Relaxed structures: P-6m2 WN(0001) on Fm-3m Pt(111)

1 cell of WN(0001) on 1 of Pt(111), with [11-20] along [10-1]; the film is strained by −2.2% and −2.2% in the plane and +1.7% along its normal. The learned potential PET-MAD placed the film on the substrate, for up to three pairs of terminations. DFT then relaxed up to 6 Å on each side of the interface, with the rest of the substrate held and the rest of the film rigid, and the same atoms of each slab alone.

The interface (4 N, 6 Pt and 4 W atoms), relaxed in r2SCAN+rVV10:
14
Lattice="2.7828 0 0 -1.3914 2.4099 0 0 0 38.4" pbc="T T F"
Pt 1.393 0.808 7.465
Pt 0.001 1.607 9.756
Pt 0 0 12.007
Pt 1.371 0.811 14.262
Pt -0.011 1.605 16.548
Pt 1.397 2.393 18.873
W 1.391 0.79 21.032
N 1.392 2.396 22.492
W 1.389 0.791 23.938
N 1.388 2.397 25.407
W 1.38 0.794 26.863
N 1.381 2.402 28.261
W 1.383 0.796 29.786
N 1.384 2.405 30.943

The strained slab of P-6m2 WN(0001) alone (4 N and 4 W atoms), relaxed in r2SCAN+rVV10:
8
Lattice="2.7828 0 0 -1.3914 2.4099 0 0 0 24" pbc="T T F"
W 1.37 2.401 6.834
N -0.024 1.6 8.279
W 1.374 2.399 9.742
N 1.378 2.397 11.799
W 1.378 0.79 13.07
N 1.379 2.398 14.468
W 1.381 0.792 15.993
N 1.382 2.401 17.15
